Relaxed crystal structures

HgTl2O (R3m), relaxed in vdW-DF-cx:
{"group": "R3m", "cell": {"a": 3.507, "c": 26.661}, "sites": [["Hg", "3a", 0, 0, 0], ["Tl", "3a", 0, 0, 0.2236], ["Tl", "3a", 0, 0, 0.4433], ["O", "3a", 0, 0, 0.8333]]}

NaTlO2 (R-3m), relaxed in vdW-DF-cx:
{"group": "R-3m", "cell": {"a": 3.379, "c": 16.553}, "sites": [["Na", "3a", 0, 0, 0], ["Tl", "3b", 0, 0, 0.5], ["O", "6c", 0, 0, 0.2421]]}

Tl2ZrO3 (P21/m), relaxed in vdW-DF-cx:
{"group": "P2_1/m", "cell": {"a": 7.331, "b": 3.309, "c": 8.91, "beta": 100.16}, "sites": [["Tl", "2e", 0.013, 0.25, 0.3326], ["Tl", "2e", 0.2448, 0.25, -0.0064], ["Zr", "2e", 0.5491, 0.25, 0.668], ["O", "2e", 0.353, 0.25, 0.4638], ["O", "2e", 0.5339, 0.25, 0.2198], ["O", "2e", 0.8108, 0.25, 0.7975]]}

TlAsO2 (Cc), relaxed in vdW-DF-cx:
{"group": "Cc", "cell": {"a": 12.546, "b": 5.173, "c": 4.775, "beta": 107.76}, "sites": [["Tl", "4a", 0, 0.2525, 0], ["As", "4a", 0.2375, 0.2843, 0.7225], ["O", "4a", 0.095, 0.2302, 0.5776], ["O", "4a", 0.2423, 0.3762, 0.1011]]}

LiTl3O2 (C2/m), relaxed in vdW-DF-cx:
{"group": "C2/m", "cell": {"a": 16.621, "b": 3.352, "c": 8.902, "beta": 109.44}, "sites": [["Li", "4i", 0.0437, 0, 0.1318], ["Tl", "4i", 0.1537, 0, 0.4702], ["Tl", "4i", 0.311, 0, 0.8903], ["Tl", "4i", 0.4363, 0, 0.2662], ["O", "4i", 0.0833, 0, 0.9451], ["O", "4i", 0.4148, 0, 0.7361]]}

LiTl3O2 (C2/m), relaxed in vdW-DF-cx:
{"group": "C2/m", "cell": {"a": 11.261, "b": 5.201, "c": 8.385, "beta": 108.23}, "sites": [["Li", "4g", 0, 0.2468, 0], ["Tl", "4i", 0.2664, 0, 0.8867], ["Tl", "4i", 0.9421, 0, 0.6742], ["Tl", "4i", 0.6479, 0, 0.6586], ["O", "4i", 0.1414, 0, 0.1011], ["O", "4i", 0.5541, 0, 0.8625]]}

CsTlO2 (P63/mmc), relaxed in vdW-DF-cx:
{"group": "P6_3/mmc", "cell": {"a": 3.549, "c": 13.217}, "sites": [["Cs", "2c", "1/3", "2/3", 0.25], ["Tl", "2a", 0, 0, 0], ["O", "4f", "1/3", "2/3", 0.5878]]}

CsTlO2 (R-3m), relaxed in vdW-DF-cx:
{"group": "R-3m", "cell": {"a": 3.548, "c": 19.906}, "sites": [["Cs", "3a", 0, 0, 0], ["Tl", "3b", 0, 0, 0.5], ["O", "6c", 0, 0, 0.225]]}
